Relaxed crystal structures

Sc2(SeO3)3 (P63/m), relaxed in HSE06:
{"group": "P6_3/m", "cell": {"a": 8.339, "c": 7.7}, "sites": [["Sc", "4f", "1/3", "2/3", 0.0446], ["Se", "6h", 0.31, 0.0318, 0.25], ["O", "6h", 0.1338, 0.5079, 0.25], ["O", "12i", 0.1607, 0.7327, 0.5793]]}

BaSeO4 (Pnma), relaxed in HSE06:
{"group": "Pnma", "cell": {"a": 9.031, "b": 5.779, "c": 7.411}, "sites": [["Ba", "4c", 0.1831, 0.25, 0.1581], ["Se", "4c", 0.062, 0.25, 0.6828], ["O", "4c", 0.8989, 0.25, 0.5899], ["O", "4c", 0.1968, 0.25, 0.5358], ["O", "8d", 0.0784, 0.0199, 0.812]]}

PbSeO4 (P21/c), relaxed in HSE06:
{"group": "P2_1/n", "cell": {"a": 7.263, "b": 7.477, "c": 7.023, "beta": 103.93}, "sites": [["Pb", "4e", 0.2883, 0.1448, 0.0907], ["Se", "4e", 0.3034, 0.1629, 0.6163], ["O", "4e", 0.2645, 0.0061, 0.45], ["O", "4e", 0.3795, 0.3399, 0.5197], ["O", "4e", 0.4663, 0.1049, 0.8149], ["O", "4e", 0.1193, 0.2056, 0.705]]}

Hf(SeO3)2 (P21/c), relaxed in HSE06:
{"group": "P2_1/c", "cell": {"a": 5.033, "b": 8.677, "c": 7.233, "beta": 112.01}, "sites": [["Hf", "2a", 0, 0, 0], ["Se", "4e", 0.6562, 0.1354, 0.3255], ["O", "4e", 0.3571, 0.1426, 0.1165], ["O", "4e", 0.8923, 0.0507, 0.2436], ["O", "4e", 0.7579, 0.3215, 0.3346]]}

Lu2O(SeO3)2 (P42/ncm), relaxed in HSE06:
{"group": "P4_2/ncm", "origin": 2, "cell": {"a": 10.441, "c": 5.142}, "sites": [["Lu", "8h", 0.8712, 0.1288, 0], ["Se", "8i", 0.1276, 0.1276, 0.5362], ["O", "4b", 0.75, 0.25, 0.75], ["O", "8i", 0.0626, 0.0626, 0.8085], ["O", "16j", -0.0027, 0.1807, 0.3699]]}

Lu2O2(SeO4) (C2/c), relaxed in HSE06:
{"group": "C2/c", "cell": {"a": 13.338, "b": 4.239, "c": 7.995, "beta": 108.25}, "sites": [["Lu", "8f", 0.1769, 0.4892, 0.0871], ["Se", "4e", 0, 0.0394, 0.25], ["O", "8f", 0.243, -0.0297, 0.1224], ["O", "8f", 0.0009, 0.2741, 0.0875], ["O", "8f", 0.1051, 0.8206, 0.3059]]}

Lu2O2(SeO3) (Cc), relaxed in HSE06:
{"group": "Cc", "cell": {"a": 14.432, "b": 3.96, "c": 7.587, "beta": 105.15}, "sites": [["Lu", "4a", 0.168, 0.4761, 0.084], ["Lu", "4a", 0.8196, 0.4975, 0.9087], ["Se", "4a", -0.0064, 0.0331, 0.255], ["O", "4a", 0.2345, 0.9788, 0.1145], ["O", "4a", 0.7532, 0.0111, 0.8744], ["O", "4a", -0.0051, 0.2297, 0.0562], ["O", "4a", 0.0884, 0.7694, 0.2844], ["O", "4a", 0.8992, 0.7674, 0.1881]]}

Lu2O2(SeO3) (P21/c), relaxed in HSE06:
{"group": "P2_1/n", "cell": {"a": 7.896, "b": 5.516, "c": 11.211, "beta": 108.93}, "sites": [["Lu", "4e", 0.2099, 0.0375, 1.0078], ["Lu", "4e", 0.0614, 0.4709, 0.1675], ["Se", "4e", 0.414, 0.419, 0.838], ["O", "4e", -0.0368, 0.2529, -0.0231], ["O", "4e", 0.2753, 0.2131, 0.1873], ["O", "4e", 0.2285, 0.343, 0.8746], ["O", "4e", 0.3575, 0.3394, 0.6848], ["O", "4e", 0.541, 0.171, 0.8935]]}

Lu2O2(SeO4) (P321), relaxed in HSE06:
{"group": "P321", "cell": {"a": 8.712, "c": 5.032}, "sites": [["Lu", "3e", 0.3801, 0, 0], ["Lu", "3f", 0.7161, 0, 0.5], ["Se", "1a", 0, 0, 0], ["Se", "2d", "1/3", "2/3", 0.4994], ["O", "6g", 0.1133, 0.92, 0.7996], ["O", "6g", 0.4103, 0.5512, 0.7034], ["O", "6g", 0.244, 0.7713, 0.2928]]}

Lu10O11(SeO3)4 (C2/c), relaxed in HSE06:
{"group": "C2/c", "cell": {"a": 36.621, "b": 5.425, "c": 11.478, "beta": 112.66}, "sites": [["Lu", "8f", 0.7959, 0.7844, 0.1103], ["Lu", "8f", 0.7711, 0.2791, 0.8851], ["Lu", "8f", 0.9189, 0.3001, 0.8949], ["Lu", "8f", 0.9463, 0.7917, 0.1231], ["Lu", "8f", 0.0139, 0.2558, 0.1062], ["Se", "8f", 0.8726, 0.1916, 0.1326], ["Se", "8f", 0.8427, 0.6905, 0.879], ["O", "8f", 0.7534, 0.4985, 0.0309], ["O", "8f", 0.7719, 0.9552, 0.2331], ["O", "8f", 0.8262, 0.0902, 0.0419], ["O", "8f", 0.8993, 0.1011, 0.0485], ["O", "8f", 0.8846, 0.9604, 0.239], ["O", "8f", 0.8898, 0.6065, 0.9682], ["O", "8f", 0.8179, 0.5849, 0.9668], ["O", "8f", 0.8325, 0.4556, 0.7739], ["O", "8f", 0.9605, 1.0188, 0.9775], ["O", "8f", 0.9447, 0.4573, 0.7713], ["O", "8f", 0.9671, 0.5212, 0.0325], ["O", "4e", 0, 1.0204, 0.25]]}

Hf2O3(SeO3) (P21/c), relaxed in HSE06:
{"group": "P2_1/n", "cell": {"a": 7.659, "b": 5.322, "c": 11.064, "beta": 111.41}, "sites": [["Hf", "4e", 0.2465, 0.0151, 1.0102], ["Hf", "4e", 0.1226, 0.5148, 0.1659], ["Se", "4e", 0.3671, 0.4369, 0.846], ["O", "4e", -0.0164, 0.2417, 0.0179], ["O", "4e", 0.3333, 0.2593, 0.1597], ["O", "4e", 0.312, 0.785, 0.174], ["O", "4e", 0.164, 0.3548, 0.8731], ["O", "4e", 0.314, 0.3433, 0.6921], ["O", "4e", 0.4709, 0.1806, 0.9432]]}

Tl2SeO4 (Pnma), relaxed in HSE06:
{"group": "Pnma", "cell": {"a": 8.219, "b": 5.932, "c": 11.647}, "sites": [["Tl", "4c", 0.1865, 0.25, 0.0745], ["Tl", "4c", 0.9857, 0.25, 0.7264], ["Se", "4c", 0.1961, 0.25, 0.4292], ["O", "8d", 0.2829, 0.0204, 0.379], ["O", "4c", 0.2196, 0.25, 0.5698], ["O", "4c", 0.0038, 0.25, 0.3927]]}

Lu10O11(SeO3)4 (Aea2), relaxed in PBEsol:
{"group": "Aea2", "cell": {"a": 10.403, "b": 36.341, "c": 5.354}, "sites": [["Lu", "8b", 0.8639, 0.816, 0.8175], ["Lu", "8b", 0.1357, 0.7524, 0.7532], ["Lu", "8b", 0.1348, 0.8987, 0.6886], ["Lu", "8b", 0.8676, 0.9633, 0.7844], ["Lu", "8b", 0.8576, 0.0323, 0.2555], ["Se", "8b", 0.8764, 0.8886, 0.2094], ["Se", "8b", 0.1258, 0.8257, 0.3112], ["O", "8b", 0.7819, 0.7829, 0.5285], ["O", "8b", 0.988, 0.7758, 0.9879], ["O", "8b", 0.7773, 0.853, 0.1177], ["O", "8b", 0.7948, 0.9258, 0.0897], ["O", "8b", 0.9845, 0.8809, 0.9718], ["O", "8b", 0.2243, 0.8616, 0.3917], ["O", "8b", 0.2087, 0.7897, 0.4472], ["O", "8b", 0.0167, 0.8351, 0.5459], ["O", "8b", 0.2189, 0.9308, 0.9765], ["O", "8b", 0.0126, 0.9413, 0.5332], ["O", "8b", 0.775, 0.9957, 0.5193], ["O", "4a", 0, 0, 0.0127]]}

Lu10O11(SeO3)4 (P1), relaxed in HSE06:
{"group": "P1", "cell": {"a": 8.307, "b": 5.551, "c": 11.598, "alpha": 88.85, "beta": 92.51, "gamma": 88.29}, "sites": [["Lu", "1a", 0.1836, 0.034, 0.0635], ["Lu", "1a", 0.09, 0.4594, 0.5743], ["Lu", "1a", 0.0585, 0.5211, 0.8784], ["Lu", "1a", -0.0101, 0.9976, 0.3496], ["Lu", "1a", 0.6946, 0.4958, 0.7283], ["Lu", "1a", 0.6105, 0.9355, 0.2242], ["Lu", "1a", 0.7994, -0.0414, 0.9566], ["Lu", "1a", 0.7079, 0.4616, 0.4144], ["Lu", "1a", 0.9117, 0.4876, 0.1599], ["Lu", "1a", 0.8613, -0.02, 0.6256], ["Se", "1a", 0.4782, 0.3993, -0.015], ["Se", "1a", 0.4586, 0.0693, 0.5235], ["Se", "1a", 0.3248, 0.8407, 0.7646], ["Se", "1a", 0.3259, 0.5574, 0.2616], ["O", "1a", 0.1016, 0.1943, 0.2146], ["O", "1a", -0.0605, 0.3167, 0.722], ["O", "1a", 0.712, 0.684, 0.5714], ["O", "1a", 0.7061, 0.7404, 0.0842], ["O", "1a", 0.2869, 0.3219, 0.9405], ["O", "1a", 0.3093, 0.278, 0.5226], ["O", "1a", 0.6053, 0.2603, 0.8905], ["O", "1a", 0.5397, 0.1401, 0.3974], ["O", "1a", 0.4874, 0.1925, 0.0938], ["O", "1a", 0.6088, 0.1947, 0.6107], ["O", "1a", 0.5121, 0.7401, 0.8006], ["O", "1a", 0.4791, 0.6658, 0.348], ["O", "1a", 0.2356, 0.8467, 0.8909], ["O", "1a", 0.153, 0.6674, 0.3116], ["O", "1a", 0.235, 0.5815, 0.7243], ["O", "1a", 0.3551, 0.7631, 0.1536], ["O", "1a", 0.9554, 0.256, 0.9945], ["O", "1a", 0.8574, 0.7728, 0.8004], ["O", "1a", 0.777, 0.2252, 0.2581], ["O", "1a", 0.8182, 0.7238, 0.3077], ["O", "1a", 1.016, 0.747, 0.0315], ["O", "1a", 0.9148, 0.2506, 0.4824], ["O", "1a", 1.0439, 0.8171, 0.5319]]}

Lu10O11(SeO3)4 (P1), relaxed in HSE06:
{"group": "P1", "cell": {"a": 11.244, "b": 9.655, "c": 5.373, "alpha": 74.68, "beta": 75.49, "gamma": 103.32}, "sites": [["Lu", "1a", 0.3929, 0.0357, 0.786], ["Lu", "1a", 0.569, 0.9978, 0.2121], ["Lu", "1a", 0.3489, 0.4364, 0.6229], ["Lu", "1a", 0.6822, 0.612, 0.3606], ["Lu", "1a", 0.2497, 0.7464, 0.5325], ["Lu", "1a", 0.7202, 0.2609, 0.5067], ["Lu", "1a", 0.8961, 0.5817, 0.7701], ["Lu", "1a", 0.1149, 0.4842, 0.179], ["Lu", "1a", 0.5769, 0.373, 0.0292], ["Lu", "1a", 0.4398, 0.6781, 0.9703], ["Se", "1a", 0.1865, 0.1362, 0.3889], ["Se", "1a", 0.7875, 0.9096, 0.7024], ["Se", "1a", 0.0383, 0.8449, 0.0925], ["Se", "1a", 0.9328, 0.2164, 0.9085], ["O", "1a", 0.296, 0.2114, 0.5318], ["O", "1a", 0.6674, 0.824, 0.0179], ["O", "1a", 0.0564, 0.6978, 0.3257], ["O", "1a", 0.9182, 0.2834, 0.172], ["O", "1a", 0.2569, 0.0322, 0.2351], ["O", "1a", 0.7067, 0.9948, 0.5198], ["O", "1a", 0.2071, 0.2893, 0.1178], ["O", "1a", 0.7909, 0.7585, 0.5959], ["O", "1a", 0.1738, 0.8916, 0.8227], ["O", "1a", 0.779, 0.1477, 0.9134], ["O", "1a", 0.9103, 0.7596, 0.0123], ["O", "1a", -0.0215, 0.3732, 0.6305], ["O", "1a", 0.4125, 0.8643, 0.1176], ["O", "1a", 0.4267, 0.8675, 0.608], ["O", "1a", 0.5555, 0.1763, 0.3852], ["O", "1a", 0.5449, 0.1746, 0.8829], ["O", "1a", 0.2895, 0.5807, 0.8328], ["O", "1a", 0.267, 0.5619, 0.3524], ["O", "1a", 0.7438, 0.456, 0.6435], ["O", "1a", 0.7406, 0.4612, 0.152], ["O", "1a", 0.5099, 0.5214, 0.2512], ["O", "1a", 0.5168, 0.5298, 0.7354], ["O", "1a", 0.0658, 0.5981, 0.8552]]}
